Relaxed structures from a DFT study of SiMe3Cl adsorbed on fluorinated bixbyite Y2O3(111), with 3.1 bridging F per nm²

They can include metastable forms and reference structures, such as a clean host or a free molecule. Learned potentials proposed many of the starting structures, and made any amorphous part.

A slab (C3ClF12H9O66SiY48), relaxed in r2SCAN+rVV10 with the first 43 atoms held:
140
Lattice="14.9658 0 0 -7.4829 12.9608 0 0 0 30" pbc="T T F"
F 4.047 0.017 5.001
F 12.923 3.493 5
F 5.474 9.456 5.006
F 0.049 6.609 5.212
F -1.782 9.61 5.212
F 1.732 9.696 5.212
O 3.622 6.319 5.573
O -3.82 6.661 5.574
O 0.197 12.935 5.573
O 10.936 0.109 5.799
O 9.258 3.16 5.781
O 2.113 3.43 5.799
O 5.593 3.358 5.781
O 7.597 6.435 5.781
O 9.4 9.412 5.8
Y -1.974 5.538 6.064
Y 3.67 8.479 6.064
Y -1.698 11.896 6.064
Y 3.773 2.04 6.223
Y 7.346 2.067 6.154
Y 11.31 2.242 6.223
Y 9.499 5.325 6.154
Y 5.602 5.561 6.154
Y 7.366 8.671 6.223
Y 0 8.637 6.348
Y 1.764 5.469 6.401
Y -3.626 8.694 6.401
Y 1.86 11.75 6.401
Y 0.272 2.369 6.498
Y -5.563 11.536 6.499
Y 5.291 12.004 6.497
O 1.866 0.789 6.745
O 13.347 1.215 6.743
O 7.237 10.947 6.746
O 5.519 0.789 7.097
O 11.52 4.381 7.097
O -0.263 4.499 7.071
O 5.409 7.783 7.095
O 3.713 10.479 7.072
O -3.451 10.934 7.072
O -1.658 7.551 7.281
O 1.77 7.746 7.28
O -0.112 10.617 7.281
O 7.581 2.321 8.295
O 5.702 5.231 8.295
O 9.164 5.402 8.295
O 11.046 1.95 8.457
O 3.651 2.415 8.459
O 7.752 8.587 8.458
O 2.033 5.141 8.615
O -4.042 8.624 8.617
O 2.01 12.15 8.614
O 0.251 2.144 8.723
O -5.747 11.665 8.725
O 5.496 12.101 8.723
Y 2.117 0.93 9.1
Y 13.099 1.364 9.099
Y 7.231 10.658 9.1
Y 5.636 1.332 9.185
Y 10.993 4.213 9.186
Y 5.818 7.41 9.186
Y 0.002 4.326 9.309
Y 7.482 4.319 9.344
Y -3.738 10.788 9.31
Y 3.731 10.798 9.31
Y 9.152 1.234 9.441
Y 3.975 4.417 9.447
Y 9.322 7.306 9.444
Y 1.874 7.262 9.503
Y -2.126 7.699 9.509
Y 0.258 10.951 9.501
O -0.259 6.493 9.886
O 1.98 9.49 9.877
O -1.724 9.93 9.879
O 4.031 0.003 10.002
O 12.942 3.482 10
O 5.473 9.465 10.001
O 7.219 0.071 10.157
O 11.298 6.214 10.164
O 3.937 6.669 10.16
O 5.794 3.219 10.37
O 9.279 3.405 10.368
O 7.375 6.33 10.369
O 13.193 0.879 11.333
O 1.652 1.087 11.333
O 7.603 10.982 11.333
O 9.576 0.866 11.525
O 0.273 4.164 11.545
O 3.449 4.232 11.532
O 9.429 7.855 11.524
O -3.999 10.626 11.559
O 3.724 11.112 11.554
O 1.646 7.383 11.795
O -1.9 7.85 11.836
O 0.266 10.695 11.817
Y -0.275 6.293 12.124
Y 2.164 9.555 12.116
Y -1.869 10.058 12.1
Y -1.753 3.172 12.206
Y 5.606 9.853 12.207
Y -3.86 12.89 12.205
Y 7.482 12.957 12.26
Y 3.652 6.374 12.396
Y -3.792 6.598 12.4
Y 0.136 12.95 12.385
Y 9.371 3.075 12.518
Y 5.458 3.307 12.518
Y 7.615 6.574 12.518
Y 11.305 0.163 12.554
Y 1.968 3.088 12.553
Y 9.167 9.701 12.553
O -2.111 5.214 12.812
O 4.02 8.518 12.806
O -1.903 12.192 12.816
O 7.373 2.206 12.885
O 9.37 5.279 12.883
O 5.704 5.471 12.885
O 3.809 1.954 13.068
O 11.364 2.321 13.065
O 7.268 8.677 13.061
F -0.052 2.03 13.404
F 5.745 11.897 13.406
F -5.693 11.982 13.406
F 2.057 5.135 13.632
F -4.152 8.535 13.697
F 1.985 12.24 13.681
Cl 0.417 8.443 14.447
H -1.843 11.045 14.821
H -2.671 9.483 15.126
C -1.995 10.236 15.547
H 1.143 11.37 15.712
Si -0.405 9.494 16.13
H -2.514 10.684 16.401
C 0.89 10.739 16.568
H 1.805 10.251 16.908
H -1.361 7.423 17.064
C -0.653 8.178 17.41
H 0.531 11.384 17.375
H 0.286 7.68 17.655
H -1.053 8.619 18.326

A slab (C3ClF12H9O66SiY48), relaxed in r2SCAN+rVV10 with the first 43 atoms held:
140
Lattice="14.9658 0 0 -7.4829 12.9608 0 0 0 30" pbc="T T F"
F 4.047 0.017 5.001
F 12.923 3.493 5
F 5.474 9.456 5.006
F 0.049 6.609 5.212
F -1.782 9.61 5.212
F 1.732 9.696 5.212
O 3.622 6.319 5.573
O -3.82 6.661 5.574
O 0.197 12.935 5.573
O 10.936 0.109 5.799
O 9.258 3.16 5.781
O 2.113 3.43 5.799
O 5.593 3.358 5.781
O 7.597 6.435 5.781
O 9.4 9.412 5.8
Y -1.974 5.538 6.064
Y 3.67 8.479 6.064
Y -1.698 11.896 6.064
Y 3.773 2.04 6.223
Y 7.346 2.067 6.154
Y 11.31 2.242 6.223
Y 9.499 5.325 6.154
Y 5.602 5.561 6.154
Y 7.366 8.671 6.223
Y 0 8.637 6.348
Y 1.764 5.469 6.401
Y -3.626 8.694 6.401
Y 1.86 11.75 6.401
Y 0.272 2.369 6.498
Y -5.563 11.536 6.499
Y 5.291 12.004 6.497
O 1.866 0.789 6.745
O 13.347 1.215 6.743
O 7.237 10.947 6.746
O 5.519 0.789 7.097
O 11.52 4.381 7.097
O -0.263 4.499 7.071
O 5.409 7.783 7.095
O 3.713 10.479 7.072
O -3.451 10.934 7.072
O -1.658 7.551 7.281
O 1.77 7.746 7.28
O -0.112 10.617 7.281
O 7.581 2.319 8.295
O 5.705 5.231 8.294
O 9.164 5.403 8.295
O 11.046 1.949 8.459
O 3.652 2.415 8.457
O 7.752 8.588 8.459
O 2.035 5.141 8.614
O -4.044 8.625 8.616
O 2.008 12.146 8.617
O 0.251 2.145 8.723
O -5.748 11.667 8.724
O 5.495 12.101 8.724
Y 2.118 0.93 9.1
Y 13.099 1.365 9.099
Y 7.232 10.659 9.1
Y 5.638 1.33 9.186
Y 10.993 4.213 9.187
Y 5.821 7.41 9.184
Y 0.005 4.326 9.31
Y 7.484 4.318 9.344
Y -3.734 10.791 9.31
Y 3.73 10.8 9.309
Y 9.151 1.23 9.444
Y 3.978 4.413 9.441
Y 9.323 7.306 9.447
Y 1.874 7.257 9.5
Y -2.128 7.702 9.504
Y 0.25 10.948 9.509
O -0.253 6.496 9.877
O 1.981 9.484 9.878
O -1.728 9.934 9.887
O 4.03 0.008 10.001
O 12.945 3.484 10
O 5.472 9.464 10.002
O 7.217 0.066 10.164
O 11.293 6.213 10.162
O 3.938 6.669 10.156
O 5.794 3.218 10.368
O 9.279 3.405 10.369
O 7.375 6.33 10.37
O 13.194 0.881 11.332
O 1.651 1.091 11.333
O 7.601 10.982 11.333
O 9.573 0.863 11.524
O 3.447 4.231 11.524
O 9.426 7.854 11.532
O -4.01 10.638 11.546
O 0.28 4.174 11.553
O 3.721 11.106 11.559
O 1.65 7.378 11.814
O -1.907 7.839 11.798
O 0.268 10.678 11.836
Y -0.287 6.304 12.116
Y 2.164 9.545 12.099
Y -1.893 10.049 12.125
Y -1.751 3.175 12.206
Y 5.612 9.854 12.205
Y -3.857 12.889 12.207
Y 7.482 12.959 12.26
Y 3.667 6.364 12.383
Y -3.786 6.607 12.397
Y 0.13 12.941 12.4
Y 9.371 3.075 12.518
Y 5.463 3.303 12.517
Y 7.62 6.576 12.518
Y 11.303 0.167 12.553
Y 1.973 3.084 12.553
Y 9.176 9.708 12.554
O -2.113 5.216 12.806
O 4.029 8.508 12.816
O -1.909 12.177 12.813
O 7.372 2.203 12.883
O 9.372 5.282 12.886
O 5.709 5.468 12.884
O 3.813 1.955 13.065
O 11.365 2.324 13.061
O 7.273 8.681 13.067
F -0.05 2.033 13.406
F 5.743 11.896 13.406
F -5.696 11.986 13.405
F -4.062 8.608 13.633
F 2.125 5.118 13.678
F 1.986 12.288 13.698
Cl -0.349 8.379 14.452
H 3.031 9.059 14.82
H 2.078 10.546 15.134
C 2.403 9.586 15.55
H 1.842 6.29 15.68
Si 0.98 8.559 16.13
H 3.05 9.815 16.403
C 1.436 6.816 16.548
H 0.569 6.257 16.905
H -0.347 10.397 17.099
H 2.192 6.809 17.338
C -0.036 9.404 17.428
H -0.93 8.827 17.671
H 0.552 9.521 18.342

A slab (C3ClF12H9O66SiY48), relaxed in r2SCAN+rVV10 with the first 43 atoms held:
140
Lattice="14.9658 0 0 -7.4829 12.9608 0 0 0 30" pbc="T T F"
F 4.047 0.017 5.001
F 12.923 3.493 5
F 5.474 9.456 5.006
F 0.049 6.609 5.212
F -1.782 9.61 5.212
F 1.732 9.696 5.212
O 3.622 6.319 5.573
O -3.82 6.661 5.574
O 0.197 12.935 5.573
O 10.936 0.109 5.799
O 9.258 3.16 5.781
O 2.113 3.43 5.799
O 5.593 3.358 5.781
O 7.597 6.435 5.781
O 9.4 9.412 5.8
Y -1.974 5.538 6.064
Y 3.67 8.479 6.064
Y -1.698 11.896 6.064
Y 3.773 2.04 6.223
Y 7.346 2.067 6.154
Y 11.31 2.242 6.223
Y 9.499 5.325 6.154
Y 5.602 5.561 6.154
Y 7.366 8.671 6.223
Y 0 8.637 6.348
Y 1.764 5.469 6.401
Y -3.626 8.694 6.401
Y 1.86 11.75 6.401
Y 0.272 2.369 6.498
Y -5.563 11.536 6.499
Y 5.291 12.004 6.497
O 1.866 0.789 6.745
O 13.347 1.215 6.743
O 7.237 10.947 6.746
O 5.519 0.789 7.097
O 11.52 4.381 7.097
O -0.263 4.499 7.071
O 5.409 7.783 7.095
O 3.713 10.479 7.072
O -3.451 10.934 7.072
O -1.658 7.551 7.281
O 1.77 7.746 7.28
O -0.112 10.617 7.281
O 7.581 2.317 8.297
O 5.702 5.231 8.296
O 9.162 5.401 8.296
O 11.043 1.947 8.46
O 3.651 2.418 8.46
O 7.754 8.585 8.459
O 2.037 5.144 8.616
O -4.047 8.621 8.616
O 2.007 12.147 8.617
O 0.251 2.146 8.722
O -5.748 11.667 8.723
O 5.498 12.102 8.722
Y 2.118 0.93 9.099
Y 13.099 1.365 9.099
Y 7.232 10.658 9.099
Y 5.637 1.33 9.188
Y 10.988 4.208 9.185
Y 5.821 7.41 9.186
Y 0.005 4.328 9.306
Y 7.481 4.316 9.345
Y -3.735 10.79 9.309
Y 3.732 10.798 9.307
Y 9.322 7.303 9.449
Y 9.148 1.227 9.451
Y 3.975 4.418 9.45
Y 1.879 7.269 9.505
Y -2.13 7.699 9.502
Y 0.248 10.943 9.508
O -0.249 6.498 9.876
O 1.985 9.494 9.884
O -1.733 9.926 9.882
O 4.03 0.007 10.001
O 12.941 3.486 10.001
O 5.477 9.462 10
O 7.216 0.064 10.168
O 11.291 6.205 10.164
O 3.939 6.673 10.166
O 5.792 3.219 10.373
O 9.275 3.402 10.373
O 7.377 6.329 10.372
O 13.195 0.883 11.332
O 1.649 1.093 11.332
O 7.605 10.982 11.332
O 9.568 0.862 11.537
O 0.275 4.172 11.543
O 3.445 4.242 11.538
O 9.435 7.85 11.537
O -4.014 10.635 11.544
O 3.741 11.114 11.542
O 1.647 7.398 11.81
O -1.913 7.827 11.794
O 0.249 10.669 11.817
Y -0.272 6.31 12.106
Y 2.172 9.579 12.12
Y -1.898 10.037 12.124
Y -1.752 3.174 12.204
Y 5.612 9.852 12.206
Y -3.856 12.888 12.207
Y -7.483 12.959 12.258
Y 3.654 6.383 12.398
Y -3.784 6.599 12.39
Y 0.127 12.923 12.402
Y 1.968 3.086 12.547
Y 9.366 3.067 12.521
Y 5.461 3.306 12.522
Y 7.619 6.572 12.522
Y 9.173 9.71 12.549
Y 11.306 0.157 12.552
O -2.095 5.217 12.839
O 4.02 8.527 12.817
O -1.914 12.168 12.815
O 7.369 2.194 12.89
O 9.375 5.277 12.891
O 5.704 5.473 12.89
O 3.809 1.957 13.063
O 11.365 2.321 13.064
O 7.276 8.677 13.064
F -0.053 2.036 13.406
F 5.748 11.897 13.405
F -5.696 11.986 13.406
F -4.054 8.614 13.645
F 2.007 12.153 13.629
F 2.048 5.136 13.655
Cl -0.097 8.685 14.4
H -2.11 6.054 15.077
H -2.977 7.54 15.524
H 0.997 5.882 15.682
C -2.226 6.816 15.855
Si -0.629 7.67 16.221
C 0.797 6.534 16.537
H 1.708 7.1 16.742
H -2.598 6.325 16.759
H -1.58 9.725 17.196
H 0.589 5.904 17.406
C -0.789 9.026 17.473
H 0.143 9.584 17.573
H -1.038 8.605 18.451

A slab (C3ClF12H9O66SiY48), relaxed in r2SCAN+rVV10 with the first 43 atoms held:
140
Lattice="14.9658 0 0 -7.4829 12.9608 0 0 0 30" pbc="T T F"
F 4.047 0.017 5.001
F 12.923 3.493 5
F 5.474 9.456 5.006
F 0.049 6.609 5.212
F -1.782 9.61 5.212
F 1.732 9.696 5.212
O 3.622 6.319 5.573
O -3.82 6.661 5.574
O 0.197 12.935 5.573
O 10.936 0.109 5.799
O 9.258 3.16 5.781
O 2.113 3.43 5.799
O 5.593 3.358 5.781
O 7.597 6.435 5.781
O 9.4 9.412 5.8
Y -1.974 5.538 6.064
Y 3.67 8.479 6.064
Y -1.698 11.896 6.064
Y 3.773 2.04 6.223
Y 7.346 2.067 6.154
Y 11.31 2.242 6.223
Y 9.499 5.325 6.154
Y 5.602 5.561 6.154
Y 7.366 8.671 6.223
Y 0 8.637 6.348
Y 1.764 5.469 6.401
Y -3.626 8.694 6.401
Y 1.86 11.75 6.401
Y 0.272 2.369 6.498
Y -5.563 11.536 6.499
Y 5.291 12.004 6.497
O 1.866 0.789 6.745
O 13.347 1.215 6.743
O 7.237 10.947 6.746
O 5.519 0.789 7.097
O 11.52 4.381 7.097
O -0.263 4.499 7.071
O 5.409 7.783 7.095
O 3.713 10.479 7.072
O -3.451 10.934 7.072
O -1.658 7.551 7.281
O 1.77 7.746 7.28
O -0.112 10.617 7.281
O 7.584 2.313 8.299
O 5.706 5.231 8.296
O 9.163 5.402 8.296
O 11.042 1.946 8.461
O 3.654 2.417 8.458
O 7.754 8.586 8.46
O 2.037 5.143 8.615
O -4.047 8.621 8.614
O 2.003 12.143 8.62
O 0.251 2.146 8.722
O -5.75 11.669 8.721
O 5.497 12.102 8.721
Y 2.118 0.932 9.099
Y 13.1 1.365 9.097
Y 7.232 10.659 9.097
Y 5.638 1.328 9.188
Y 10.988 4.207 9.185
Y 5.821 7.409 9.186
Y 0.008 4.329 9.309
Y 7.483 4.315 9.345
Y -3.737 10.793 9.303
Y 3.732 10.798 9.305
Y 3.978 4.417 9.446
Y 9.148 1.222 9.454
Y 1.877 7.265 9.507
Y 9.322 7.304 9.45
Y -2.128 7.697 9.498
Y 0.243 10.935 9.514
O -0.248 6.498 9.871
O 1.983 9.493 9.886
O -1.739 9.927 9.886
O 4.03 0.01 9.997
O 12.943 3.486 9.998
O 5.477 9.463 9.999
O 7.215 0.053 10.175
O 11.29 6.205 10.163
O 3.938 6.673 10.163
O 5.797 3.216 10.371
O 9.277 3.4 10.375
O 7.38 6.329 10.373
O 13.193 0.884 11.332
O 1.649 1.094 11.332
O 7.604 10.985 11.331
O 9.565 0.858 11.542
O 3.45 4.236 11.527
O 9.437 7.851 11.542
O -4.028 10.647 11.528
O 3.742 11.115 11.54
O 0.276 4.173 11.552
O 1.645 7.398 11.82
O -1.913 7.825 11.783
O 0.236 10.638 11.851
Y -0.28 6.308 12.115
Y 2.177 9.575 12.113
Y -1.93 10.028 12.127
Y -1.753 3.171 12.198
Y 5.614 9.853 12.205
Y -3.86 12.892 12.203
Y -0.001 0.002 12.258
Y 3.66 6.378 12.401
Y -3.781 6.604 12.385
Y 0.122 12.913 12.409
Y 9.365 3.065 12.523
Y 5.463 3.304 12.52
Y 7.622 6.573 12.522
Y 9.17 9.72 12.542
Y 11.304 0.156 12.554
Y 1.976 3.091 12.553
O -2.106 5.21 12.835
O 4.026 8.524 12.811
O -1.922 12.163 12.813
O 7.368 2.186 12.891
O 9.379 5.279 12.896
O 5.711 5.471 12.886
O 3.813 1.956 13.062
O 11.364 2.319 13.067
O 7.279 8.68 13.064
F -0.056 2.039 13.409
F 5.748 11.898 13.404
F -5.698 11.988 13.405
F -3.995 8.678 13.599
F 2.008 12.147 13.628
F 2.126 5.112 13.67
Cl -0.257 7.988 14.619
H -0.491 4.609 15.105
H -3.033 5.807 15.1
H -3.332 7.509 15.561
C -2.873 6.568 15.872
C -0.161 5.123 16.012
H 0.921 5.245 15.961
Si -1.054 6.736 16.173
H -3.37 6.228 16.785
H -0.406 4.481 16.863
C -0.644 7.662 17.726
H -1.126 8.641 17.741
H 0.432 7.809 17.828
H -0.994 7.101 18.597

A slab (C3ClF12H9O66SiY48), relaxed in r2SCAN+rVV10 with the first 43 atoms held:
140
Lattice="14.9658 0 0 -7.4829 12.9608 0 0 0 30" pbc="T T F"
F 4.047 0.017 5.001
F 12.923 3.493 5
F 5.474 9.456 5.006
F 0.049 6.609 5.212
F -1.782 9.61 5.212
F 1.732 9.696 5.212
O 3.622 6.319 5.573
O -3.82 6.661 5.574
O 0.197 12.935 5.573
O 10.936 0.109 5.799
O 9.258 3.16 5.781
O 2.113 3.43 5.799
O 5.593 3.358 5.781
O 7.597 6.435 5.781
O 9.4 9.412 5.8
Y -1.974 5.538 6.064
Y 3.67 8.479 6.064
Y -1.698 11.896 6.064
Y 3.773 2.04 6.223
Y 7.346 2.067 6.154
Y 11.31 2.242 6.223
Y 9.499 5.325 6.154
Y 5.602 5.561 6.154
Y 7.366 8.671 6.223
Y 0 8.637 6.348
Y 1.764 5.469 6.401
Y -3.626 8.694 6.401
Y 1.86 11.75 6.401
Y 0.272 2.369 6.498
Y -5.563 11.536 6.499
Y 5.291 12.004 6.497
O 1.866 0.789 6.745
O 13.347 1.215 6.743
O 7.237 10.947 6.746
O 5.519 0.789 7.097
O 11.52 4.381 7.097
O -0.263 4.499 7.071
O 5.409 7.783 7.095
O 3.713 10.479 7.072
O -3.451 10.934 7.072
O -1.658 7.551 7.281
O 1.77 7.746 7.28
O -0.112 10.617 7.281
O 7.575 2.335 8.292
O 5.727 5.242 8.308
O 9.162 5.439 8.317
O 11.051 1.936 8.442
O 3.66 2.435 8.45
O 7.76 8.583 8.468
O 2.034 5.15 8.618
O -4.052 8.619 8.623
O 2.006 12.121 8.608
O 0.252 2.152 8.715
O -5.756 11.682 8.718
O 5.505 12.092 8.723
Y 2.127 0.942 9.086
Y 13.103 1.36 9.085
Y 7.257 10.652 9.113
Y 5.647 1.341 9.185
Y 10.986 4.208 9.182
Y 5.834 7.404 9.19
Y 0.002 4.325 9.3
Y -3.735 10.805 9.291
Y 3.729 10.795 9.279
Y 9.148 1.21 9.412
Y 7.503 4.333 9.38
Y 3.986 4.423 9.444
Y 1.871 7.267 9.508
Y 9.324 7.333 9.522
Y -2.143 7.708 9.524
Y 0.227 10.92 9.514
O -0.259 6.503 9.893
O 1.986 9.491 9.89
O -1.752 9.913 9.89
O 4.034 0.029 9.97
O 12.942 3.478 9.994
O 5.484 9.465 9.983
O 7.224 0.042 10.141
O 11.278 6.212 10.175
O 3.93 6.68 10.155
O 9.288 3.333 10.312
O 5.803 3.23 10.377
O 7.389 6.376 10.449
O 13.22 0.86 11.307
O 1.661 1.107 11.309
O 7.608 10.904 11.404
O 9.586 0.812 11.498
O 0.29 4.161 11.528
O 3.471 4.252 11.532
O -4.106 10.696 11.457
O 3.779 11.102 11.523
O 9.425 7.931 11.654
O 1.628 7.414 11.86
O -1.943 7.813 11.881
O 0.237 10.623 11.859
Y -0.279 6.278 12.107
Y 2.178 9.585 12.106
Y 5.581 9.92 12.137
Y -1.724 3.124 12.191
Y -1.981 10.072 12.166
Y -7.448 12.94 12.233
Y -3.857 12.929 12.179
Y 3.675 6.374 12.386
Y 11.194 6.451 12.42
Y 0.134 12.892 12.377
Y 11.33 0.147 12.538
Y 9.369 2.965 12.46
Y 5.485 3.311 12.527
Y 1.984 3.101 12.552
O 9.344 5.13 12.608
Y 7.729 6.533 12.625
O 4.067 8.514 12.737
O -1.91 12.226 12.716
O -2.08 5.154 12.812
Y -5.57 9.757 12.762
O 7.367 2.15 12.862
O 5.755 5.491 12.907
O 11.384 2.283 13.037
O 3.821 1.982 13.053
F -0.028 2.01 13.384
F 5.762 11.941 13.377
F -5.673 12.061 13.412
O 7.17 8.782 13.479
F 2.078 5.142 13.627
F 2.051 12.081 13.581
F -3.538 9.714 13.749
Cl 9.859 7.402 14.624
H 4.976 10.62 15.044
Si 6.825 8.881 15.117
H 4.331 8.973 15.161
H 6.135 6.511 15.276
C 5.142 9.63 15.473
H 7.932 11.063 15.525
H 9.113 9.752 15.77
C 6.75 7.18 15.89
C 8.068 10.044 15.901
H 7.723 6.718 16.046
H 5.087 9.753 16.56
H 6.252 7.255 16.862
H 7.895 10.088 16.98

A slab (C3ClF12H9O66SiY48), relaxed in r2SCAN+rVV10 with the first 43 atoms held:
140
Lattice="14.9658 0 0 -7.4829 12.9608 0 0 0 30" pbc="T T F"
F 4.047 0.017 5.001
F 12.923 3.493 5
F 5.474 9.456 5.006
F 0.049 6.609 5.212
F -1.782 9.61 5.212
F 1.732 9.696 5.212
O 3.622 6.319 5.573
O -3.82 6.661 5.574
O 0.197 12.935 5.573
O 10.936 0.109 5.799
O 9.258 3.16 5.781
O 2.113 3.43 5.799
O 5.593 3.358 5.781
O 7.597 6.435 5.781
O 9.4 9.412 5.8
Y -1.974 5.538 6.064
Y 3.67 8.479 6.064
Y -1.698 11.896 6.064
Y 3.773 2.04 6.223
Y 7.346 2.067 6.154
Y 11.31 2.242 6.223
Y 9.499 5.325 6.154
Y 5.602 5.561 6.154
Y 7.366 8.671 6.223
Y 0 8.637 6.348
Y 1.764 5.469 6.401
Y -3.626 8.694 6.401
Y 1.86 11.75 6.401
Y 0.272 2.369 6.498
Y -5.563 11.536 6.499
Y 5.291 12.004 6.497
O 1.866 0.789 6.745
O 13.347 1.215 6.743
O 7.237 10.947 6.746
O 5.519 0.789 7.097
O 11.52 4.381 7.097
O -0.263 4.499 7.071
O 5.409 7.783 7.095
O 3.713 10.479 7.072
O -3.451 10.934 7.072
O -1.658 7.551 7.281
O 1.77 7.746 7.28
O -0.112 10.617 7.281
O 7.58 2.325 8.293
O 5.721 5.244 8.293
O 9.168 5.413 8.315
O 3.639 2.416 8.445
O 11.049 1.953 8.454
O 7.757 8.577 8.464
O 2.027 5.16 8.601
O -4.046 8.623 8.634
O 2.008 12.147 8.593
O 0.256 2.146 8.719
O -5.742 11.659 8.73
O 5.517 12.097 8.717
Y 2.12 0.934 9.094
Y 13.101 1.36 9.106
Y 7.243 10.651 9.094
Y 5.646 1.335 9.186
Y 10.984 4.197 9.201
Y 5.816 7.402 9.183
Y 0.011 4.329 9.288
Y -3.717 10.8 9.294
Y 3.729 10.829 9.303
Y 9.158 1.218 9.443
Y 7.492 4.294 9.366
Y 3.97 4.422 9.411
Y 1.872 7.288 9.497
Y 9.315 7.306 9.477
Y -2.122 7.704 9.515
Y 0.272 10.965 9.518
O -0.249 6.504 9.883
O 2.004 9.505 9.871
O -1.715 9.926 9.881
O 4.035 0.003 9.997
O -2.012 3.497 9.971
O 5.491 9.475 9.987
O 3.921 6.674 10.137
O 7.205 0.068 10.161
O 11.279 6.231 10.2
O 5.745 3.248 10.313
O 9.289 3.358 10.4
O 7.372 6.318 10.399
O 13.253 0.872 11.319
O 1.663 1.082 11.321
O 9.619 0.662 11.45
O 7.632 10.893 11.39
O 0.296 4.166 11.514
O 3.429 4.241 11.499
O -3.991 10.622 11.547
O 3.807 11.136 11.538
O 9.325 7.859 11.607
O 0.287 10.687 11.834
O 1.637 7.415 11.858
O -1.871 7.845 11.855
Y -0.254 6.271 12.104
Y 2.221 9.573 12.138
Y 5.563 9.946 12.149
Y -1.835 10.071 12.098
Y -1.72 3.154 12.163
Y -3.832 12.915 12.203
Y -7.471 12.959 12.252
Y 7.615 0.04 12.442
Y 3.646 6.365 12.365
Y -3.757 6.563 12.417
Y 1.96 3.085 12.541
Y 5.408 3.33 12.466
Y 7.654 6.476 12.533
O 7.258 2.234 12.632
Y 9.358 2.952 12.593
Y 9.286 9.758 12.566
Y 11.237 0.169 12.717
O 4.133 8.474 12.697
O -2.088 5.21 12.804
O -1.902 12.178 12.814
O 11.425 2.344 12.936
O 9.367 5.222 12.894
O 5.703 5.486 12.887
O 3.794 1.964 13.058
F -0.023 2.021 13.395
O 7.276 8.701 13.418
F 5.802 11.915 13.421
F -5.645 12.001 13.397
F 2.042 5.133 13.611
F -4.046 8.559 13.646
F 9.278 0.978 13.912
Cl 2.424 11.13 14.35
Si 7.179 8.651 15.081
H 6.646 6.212 15.22
H 8.409 6.46 15.291
H 4.712 8.738 15.26
H 5.399 10.345 15.444
H 8.499 10.749 15.448
H 9.57 9.326 15.467
C 7.438 6.868 15.6
C 5.549 9.291 15.692
C 8.58 9.699 15.75
H 7.414 6.79 16.689
H 5.491 9.208 16.78
H 8.555 9.694 16.843

A slab (C3ClF12H9O66SiY48), relaxed in r2SCAN+rVV10 with the first 43 atoms held:
140
Lattice="14.9658 0 0 -7.4829 12.9608 0 0 0 30" pbc="T T F"
F 4.047 0.017 5.001
F 12.923 3.493 5
F 5.474 9.456 5.006
F 0.049 6.609 5.212
F -1.782 9.61 5.212
F 1.732 9.696 5.212
O 3.622 6.319 5.573
O -3.82 6.661 5.574
O 0.197 12.935 5.573
O 10.936 0.109 5.799
O 9.258 3.16 5.781
O 2.113 3.43 5.799
O 5.593 3.358 5.781
O 7.597 6.435 5.781
O 9.4 9.412 5.8
Y -1.974 5.538 6.064
Y 3.67 8.479 6.064
Y -1.698 11.896 6.064
Y 3.773 2.04 6.223
Y 7.346 2.067 6.154
Y 11.31 2.242 6.223
Y 9.499 5.325 6.154
Y 5.602 5.561 6.154
Y 7.366 8.671 6.223
Y 0 8.637 6.348
Y 1.764 5.469 6.401
Y -3.626 8.694 6.401
Y 1.86 11.75 6.401
Y 0.272 2.369 6.498
Y -5.563 11.536 6.499
Y 5.291 12.004 6.497
O 1.866 0.789 6.745
O 13.347 1.215 6.743
O 7.237 10.947 6.746
O 5.519 0.789 7.097
O 11.52 4.381 7.097
O -0.263 4.499 7.071
O 5.409 7.783 7.095
O 3.713 10.479 7.072
O -3.451 10.934 7.072
O -1.658 7.551 7.281
O 1.77 7.746 7.28
O -0.112 10.617 7.281
O 7.58 2.297 8.306
O 5.698 5.237 8.298
O 9.164 5.381 8.302
O 11.033 1.934 8.475
O 3.648 2.418 8.463
O 7.759 8.58 8.458
O 2.053 5.174 8.603
O -4.048 8.607 8.613
O 1.976 12.157 8.618
O 0.274 2.142 8.715
O -5.74 11.664 8.72
O 5.505 12.103 8.706
Y 2.118 0.931 9.08
Y 13.108 1.363 9.094
Y 7.228 10.656 9.092
Y 5.642 1.341 9.192
Y 10.979 4.171 9.207
Y 5.823 7.412 9.186
Y 0.034 4.34 9.273
Y -3.74 10.77 9.294
Y 3.732 10.829 9.31
Y 7.485 4.306 9.359
Y 9.322 7.285 9.447
Y 9.14 1.225 9.49
Y 3.972 4.434 9.451
Y 1.88 7.315 9.518
Y -2.125 7.656 9.49
Y 0.22 10.95 9.516
O -1.976 3.506 9.921
O -0.224 6.506 9.878
O 1.971 9.545 9.901
O -1.756 9.876 9.864
O 4.041 0 10.016
O 5.478 9.468 9.985
O 7.171 0.054 10.239
O 11.299 6.184 10.17
O 3.927 6.694 10.176
O 5.765 3.236 10.349
O 9.243 3.367 10.401
O 7.379 6.327 10.373
O 13.265 0.867 11.297
O 1.688 1.068 11.341
O 7.627 10.975 11.319
O 0.349 4.166 11.483
O 9.454 7.836 11.529
O 3.815 11.18 11.512
O 9.533 0.739 11.573
O 3.455 4.259 11.553
O -3.984 10.665 11.552
O -1.87 7.801 11.828
O 0.117 10.661 11.823
O 1.629 7.474 11.855
Y -1.681 3.187 12.114
Y -0.21 6.266 12.109
Y 2.192 9.696 12.146
Y -1.936 9.925 12.09
Y 5.618 9.879 12.189
Y -3.956 12.919 12.158
Y 7.472 12.95 12.26
Y 3.645 6.433 12.401
Y -3.772 6.534 12.4
Y 5.444 3.331 12.497
Y 7.621 6.571 12.524
Y 9.169 9.689 12.531
Y 0.235 12.93 12.458
Y 11.304 0.202 12.64
O 11.402 2.424 12.617
Y 9.346 3.043 12.615
Y 1.976 3.107 12.557
O 7.269 2.139 12.773
O -2.042 5.214 12.802
O 4.018 8.573 12.793
O 9.367 5.268 12.907
O 5.696 5.5 12.885
O 7.285 8.681 13.048
O 3.819 1.928 13.055
O -2.014 12.081 13.224
F -0.015 2.044 13.38
F 1.997 11.605 13.441
F 5.77 11.916 13.415
F -5.697 11.974 13.38
F 1.962 5.185 13.587
F -4.035 8.597 13.596
H -0.533 9.735 14.552
H -2.259 9.25 14.734
Cl 9.807 1.249 14.776
Si -1.954 11.778 14.857
C -1.485 9.959 15.052
H 6.771 0.901 15.404
H -4.371 11.405 15.377
H 0.394 12.494 15.364
H 3.545 0.155 15.486
C -0.621 12.799 15.64
C -3.588 12.099 15.685
H -1.314 9.75 16.111
H -0.671 12.701 16.728
H -3.468 12 16.767
